Relaxed point defects in CuSi2P3 (Cc)

Each is one defect in a periodic cell, named by the atoms that it adds and removes. Nearby atoms may have rearranged, and its site needn't be the most stable one. Unless it was free, the lattice is the bulk crystal's, which may come from another functional.

One interstitial P atom (Cu8P25Si16, charge -3), loosely relaxed in r2SCAN:
49
Lattice="-5.2775 -5.552 6.0393 5.2775 -5.552 -6.0393 7.4882 -5.552 6.0382" pbc="T T T"
P 6.983 -7.19 -3.806
Cu 4.016 -6.342 -3.001
Si 8.443 -8.296 -2.623
P 4.207 -10.192 -0.883
P 10.598 -10.19 -0.761
P 1.022 -8.261 -0.771
P 4.19 -6.487 -0.768
P 1.024 -4.563 -0.741
P 7.461 -8.41 -0.562
Cu 6.293 -10.204 0.049
Si 3.198 -8.332 -0.023
Si 6.281 -6.554 -0.048
Cu 3.183 -4.601 -0.009
P 3.899 -11.181 1.911
P -0.284 -2.607 2.125
P -0.111 -10.112 2.247
P 6.431 -6.555 2.212
P 9.446 -11.936 2.251
P 6.253 -10.276 2.335
P 3.051 -8.32 2.266
P 0.067 -6.37 2.277
P 3.214 -4.651 2.266
P 9.642 -8.323 2.36
Si 2.004 -10.426 2.885
Si 5.244 -8.366 2.903
Si -1.154 -4.522 2.914
Si 8.345 -10.074 3.025
Si -0.981 -8.25 3.029
Cu 2.158 -6.458 3.048
Si 5.27 -4.765 2.974
Cu 5.137 -12.502 3.219
P 2.105 -10.269 5.196
P 5.24 -8.274 5.187
P -4.299 -6.401 5.223
P -1.065 -8.283 5.312
P 2.059 -6.485 5.286
P 5.307 -12.004 5.398
Si 7.376 -8.22 5.921
Cu 7.449 -15.651 6.021
Cu 4.224 -10.114 5.984
Si 1.118 -8.365 6.002
Si 4.14 -6.444 6.006
Si 4.331 -13.859 6.149
Si 7.401 -11.971 6.05
Si -2.234 -6.467 6.112
P 4.244 -10.158 8.24
P 1.137 -8.484 8.288
Cu 3.244 -12.029 9.017
Si 3.269 -8.329 9.009

One interstitial P atom (Cu8P25Si16, charge -2, atomic moments summing to 0.5 μB), loosely relaxed in r2SCAN:
49
Lattice="-5.2775 -5.552 6.0393 5.2775 -5.552 -6.0393 7.4882 -5.552 6.0382" pbc="T T T"
P 6.913 -7.179 -3.819
Cu 4.003 -6.342 -2.994
Si 8.411 -8.239 -2.666
P 4.224 -10.176 -0.883
P 10.617 -10.205 -0.753
P 1.03 -8.272 -0.77
P 4.2 -6.474 -0.766
P 1.028 -4.569 -0.733
P 7.515 -8.396 -0.569
Si 6.295 -6.542 -0.053
Cu 6.316 -10.187 0.038
Si 3.202 -8.318 -0.041
Cu 3.189 -4.593 0.004
P 3.857 -11.205 1.95
P -0.33 -2.614 2.117
P 9.443 -11.945 2.249
P 3.047 -8.324 2.244
P 6.43 -6.58 2.217
P 6.266 -10.283 2.329
P -0.144 -10.104 2.252
P 0.057 -6.372 2.273
P 3.243 -4.628 2.278
P 9.633 -8.322 2.377
Si 1.955 -10.425 2.897
Si 5.231 -8.385 2.909
Si -1.166 -4.537 2.913
Si 8.362 -10.087 3.033
Si -0.987 -8.241 3.047
Cu 2.163 -6.439 3.035
Si 5.293 -4.774 2.981
Cu 5.161 -12.475 3.212
P 2.114 -10.264 5.192
P 5.235 -8.286 5.187
P -4.303 -6.4 5.222
P -1.065 -8.274 5.326
P 2.065 -6.485 5.279
P 5.311 -12.022 5.394
Si 7.373 -8.226 5.916
Cu 7.459 -15.652 6.031
Si 7.413 -11.984 6.044
Cu 4.227 -10.131 5.981
Si 1.122 -8.362 5.99
Si 4.14 -6.453 6.008
Si -2.238 -6.445 6.088
Si 4.366 -13.875 6.178
P 4.236 -10.169 8.24
P 1.147 -8.493 8.283
Cu 3.238 -12.032 9.021
Si 3.275 -8.335 9.012

Cu in place of one P atom (Cu9P23Si16, charge -3, atomic moments summing to 0.3 μB), loosely relaxed in r2SCAN:
48
Lattice="-5.2775 -5.552 6.0393 5.2775 -5.552 -6.0393 7.4882 -5.552 6.0382" pbc="T T T"
Cu 4.167 -6.615 -3.081
Si 7.497 -8.336 -2.999
P 4.283 -10.143 -0.85
P 4.211 -6.363 -0.85
P 1.014 -8.368 -0.657
P 7.406 -8.256 -0.697
P 1.066 -4.658 -0.714
P 10.677 -10.18 -0.598
Si 3.247 -8.27 -0.065
Cu 6.385 -10.14 0.007
Si 6.269 -6.369 -0.002
Si 0.019 -2.753 -0.016
Cu 3.2 -4.534 0.058
Cu 0.063 -10.194 0.537
Si 2.122 -10.333 1.842
P 3.277 -8.386 2.227
P 3.384 -12.142 2.269
P 9.549 -12.031 2.298
P 6.361 -10.169 2.285
P 0.001 -6.537 2.294
P 6.405 -6.447 2.291
P 3.179 -4.671 2.333
P 0.051 -2.829 2.252
P 9.576 -8.327 2.359
Si -1.104 -4.647 2.939
Si 8.432 -10.166 3.037
Si -0.969 -8.497 3.031
Si 5.365 -8.321 3.028
Cu 2.151 -6.584 3.024
Cu 5.446 -12.051 3.136
Si 5.26 -4.624 3.099
Cu 0.42 -10.264 3.267
P 1.923 -10.116 5.115
P 5.32 -8.303 5.313
P -1.134 -8.166 5.299
P 2.077 -6.491 5.293
P -4.326 -6.422 5.344
P 5.27 -11.994 5.373
Cu 4.11 -10.11 5.956
Si 4.282 -13.848 6.109
Si 7.37 -12.043 6.075
Si 1.019 -8.314 6.067
Si 4.145 -6.479 6.058
Si -2.207 -6.323 6.092
P 4.273 -10.161 8.254
P 1.104 -8.359 8.366
Cu 3.258 -12.004 9.106
Si 3.266 -8.384 9.104

P in place of one Si atom (Cu16P49Si31, charge +1), relaxed in r2SCAN:
96
Lattice="12.7657 0 -0.0011 -4.1722 0 12.078 6.3828 -11.104 -0.0005" pbc="T T T"
Cu 6.381 -10.155 0.01
Cu 3.184 -4.595 0.001
Cu 9.567 -4.598 -0.001
P 12.735 -10.178 2.245
P 9.533 -4.631 2.249
P 6.371 -10.181 2.253
P 9.553 -8.371 2.279
P 15.971 -8.367 2.273
P 12.788 -6.466 2.253
P 6.41 -6.44 2.25
P 3.149 -4.606 2.25
P 6.376 -2.796 2.278
P 12.753 -2.815 2.275
P 3.211 -0.887 2.269
P 9.612 -0.902 2.253
P 8.425 -10.182 2.988
Si 14.816 -10.188 2.993
Si 5.391 -8.309 3.013
Si 11.772 -8.346 3.016
Cu 8.529 -6.52 3.021
Cu 14.913 -6.507 3.016
Si 5.23 -4.624 2.996
Si 11.613 -4.645 2.995
Si 2.163 -2.78 3.021
Si 8.571 -2.778 3.004
Cu 5.32 -0.941 3.023
Cu 11.732 -0.946 3.021
P 8.572 -10.183 5.263
P 14.945 -10.198 5.275
P 5.336 -8.292 5.3
P 11.727 -8.292 5.302
P 2.111 -6.476 5.27
P 8.498 -6.458 5.269
P 5.364 -4.643 5.277
P 11.75 -4.644 5.276
P 2.146 -2.75 5.305
P 8.531 -2.742 5.295
P -1.085 -0.922 5.273
P 5.306 -0.929 5.276
Cu 4.293 -10.147 6.041
Cu 10.67 -10.15 6.031
Si 7.523 -8.292 6.008
Si 13.915 -8.321 6.02
Si 4.189 -6.459 6.014
Si 10.579 -6.462 6.011
Cu 1.096 -4.601 6.044
Cu 7.477 -4.589 6.044
Si 4.336 -2.769 6.028
Si 10.716 -2.77 6.021
Si 0.997 -0.922 5.997
Si 7.389 -0.914 6.011
P 4.258 -10.179 8.289
P 10.64 -10.181 8.285
P 7.489 -8.364 8.302
P 13.869 -8.362 8.311
P 4.323 -6.455 8.296
P 10.711 -6.456 8.293
P 1.065 -4.625 8.295
P 7.448 -4.628 8.296
P 4.295 -2.809 8.319
P 10.679 -2.809 8.313
P 1.142 -0.9 8.285
P 7.521 -0.908 8.293
Si 6.342 -10.189 9.016
Si 12.728 -10.192 9.021
Si 3.29 -8.333 9.031
Si 9.676 -8.332 9.032
Si 3.147 -4.634 9.031
Si 9.532 -4.638 9.029
Si 0.102 -2.775 9.035
Si 6.483 -2.781 9.04
Cu 6.441 -6.511 9.064
Cu 12.826 -6.508 9.061
Cu 3.252 -0.954 9.063
Cu 9.636 -0.955 9.059
P 6.472 -10.198 11.304
P 12.856 -10.197 11.312
P 3.239 -8.294 11.325
P 9.637 -8.3 11.327
P 0.022 -6.473 11.311
P 6.401 -6.484 11.321
P 3.277 -4.639 11.315
P 9.662 -4.649 11.314
P 0.057 -2.74 11.336
P 6.443 -2.747 11.333
P -3.174 -0.93 11.309
P 3.217 -0.923 11.312
Si 5.422 -8.335 12.037
Si 2.104 -6.458 12.043
Si 8.491 -6.474 12.045
Si -1.093 -0.904 12.034
Si 5.3 -0.916 12.046
Cu 8.585 -10.149 12.073
Si 11.825 -8.319 12.054
Si 2.244 -2.763 12.061
Si 8.628 -2.775 12.059

Si in place of one P atom (Cu16P47Si33, charge -1), relaxed in r2SCAN:
96
Lattice="12.7657 0 -0.0011 -4.1722 0 12.078 6.3828 -11.104 -0.0005" pbc="T T T"
Cu 12.761 -10.151 0.006
Cu 3.185 -4.595 0.001
Cu 9.57 -4.595 0
P 6.355 -10.172 2.224
P 6.416 -6.465 2.242
P 12.734 -10.176 2.259
P 9.577 -8.361 2.282
P 15.965 -8.357 2.258
P 12.797 -6.458 2.256
P 3.163 -4.626 2.255
P 9.539 -4.623 2.253
P 6.385 -2.812 2.282
P 12.767 -2.813 2.28
P 3.219 -0.901 2.261
P 9.61 -0.902 2.254
Si 8.419 -10.186 2.999
Si 14.822 -10.178 2.986
Si 5.376 -8.335 3.019
Si 11.765 -8.333 3.008
Cu 8.531 -6.505 3.028
Cu 14.913 -6.508 3.026
Si 5.246 -4.648 2.998
Si 11.62 -4.64 2.994
Si 2.193 -2.783 3.001
Si 8.576 -2.777 3.003
Cu 5.338 -0.955 3.022
Cu 11.73 -0.948 3.014
P 8.579 -10.192 5.281
P 14.936 -10.203 5.274
Si 5.294 -8.38 5.333
P 11.731 -8.297 5.299
P 2.101 -6.451 5.284
P 8.514 -6.486 5.285
P 5.365 -4.648 5.284
P 11.758 -4.647 5.277
P 2.15 -2.734 5.295
P 8.533 -2.742 5.294
P -1.08 -0.94 5.269
P 5.297 -0.928 5.273
Cu 10.69 -10.151 6.042
Si 7.511 -8.321 6.027
Si 13.923 -8.309 6.015
Si 4.198 -6.478 6.015
Si 10.59 -6.463 6.007
Cu 1.095 -4.578 6.047
Cu 7.49 -4.602 6.038
Si 4.339 -2.771 6.012
Si 10.723 -2.778 6.015
Si 1.006 -0.9 6.004
Si 7.378 -0.914 5.999
Cu 4.249 -10.235 6.078
P 4.26 -10.181 8.323
P 10.651 -10.175 8.293
P 7.512 -8.355 8.324
P 13.876 -8.358 8.312
P 10.715 -6.46 8.296
P 4.317 -6.433 8.302
P 1.069 -4.615 8.297
P 7.454 -4.624 8.291
P 4.301 -2.802 8.31
P 10.681 -2.815 8.31
P 1.134 -0.897 8.294
P 7.521 -0.908 8.286
Si 6.35 -10.175 9.035
Si 12.734 -10.189 9.023
Si 3.3 -8.32 9.041
Si 9.682 -8.334 9.05
Si 3.151 -4.623 9.035
Si 9.536 -4.641 9.028
Si 0.102 -2.773 9.041
Si 6.488 -2.779 9.037
Cu 6.442 -6.505 9.063
Cu 12.831 -6.504 9.061
Cu 3.253 -0.951 9.062
Cu 9.635 -0.965 9.064
P 6.473 -10.197 11.321
P 12.861 -10.195 11.307
P 3.256 -8.287 11.333
P 9.642 -8.299 11.336
P 0.029 -6.475 11.312
P 6.41 -6.479 11.315
P 3.281 -4.634 11.311
P 9.662 -4.65 11.314
P 0.064 -2.739 11.337
P 6.448 -2.741 11.332
P -3.161 -0.94 11.311
P 3.222 -0.926 11.315
Si 5.306 -0.91 12.048
Cu 2.218 -10.154 12.058
Si 5.44 -8.321 12.067
Si 11.824 -8.32 12.058
Si 2.113 -6.453 12.05
Si 8.492 -6.471 12.051
Si 2.25 -2.765 12.068
Si 8.635 -2.775 12.065
Si -1.083 -0.915 12.056
